Relaxed crystal structures

Ba2Mg6Sn3 (P-62m), relaxed in r2SCAN:
{"group": "P-62m", "cell": {"a": 8.84, "c": 4.839}, "sites": [["Ba", "2c", "1/3", "2/3", 0], ["Mg", "3f", 0.1952, 0, 0], ["Mg", "3g", 0.7102, 0, 0.5], ["Sn", "3g", 0.3708, 0, 0.5]]}

Ba2Sn (Pnma), relaxed in r2SCAN:
{"group": "Pnma", "cell": {"a": 8.816, "b": 5.672, "c": 10.656}, "sites": [["Ba", "4c", 0.0202, 0.25, 0.178], ["Ba", "4c", 0.1533, 0.25, 0.5795], ["Sn", "4c", 0.2491, 0.25, 0.8975]]}

MgSnSb2 (I-42d), relaxed in r2SCAN:
{"group": "I-42d", "cell": {"a": 6.566, "c": 12.909}, "sites": [["Mg", "4a", 0, 0, 0], ["Sn", "4b", 0, 0, 0.5], ["Sb", "8d", 0.2493, 0.25, 0.125]]}

BaMg5Ge2 (Immm), relaxed in r2SCAN:
{"group": "Immm", "cell": {"a": 4.401, "b": 8.099, "c": 10.891}, "sites": [["Ba", "2a", 0, 0, 0], ["Mg", "2d", 0.5, 0, 0.5], ["Mg", "8l", 0, 0.1838, 0.3488], ["Ge", "4j", 0.5, 0, 0.2485]]}

Ba3Mg4Sn4 (Immm), relaxed in r2SCAN:
{"group": "Immm", "cell": {"a": 5.135, "b": 7.91, "c": 16.654}, "sites": [["Ba", "2a", 0, 0, 0], ["Ba", "4j", 0.5, 0, 0.3777], ["Mg", "8l", 0, 0.3026, 0.3298], ["Sn", "4h", 0, 0.1858, 0.5], ["Sn", "4i", 0, 0, 0.2183]]}

LiMgSn (F-43m), relaxed in r2SCAN:
{"group": "F-43m", "cell": {"a": 6.685}, "sites": [["Sn", "4a", 0, 0, 0], ["Mg", "4c", 0.25, 0.25, 0.25], ["Li", "4d", 0.75, 0.75, 0.75]]}
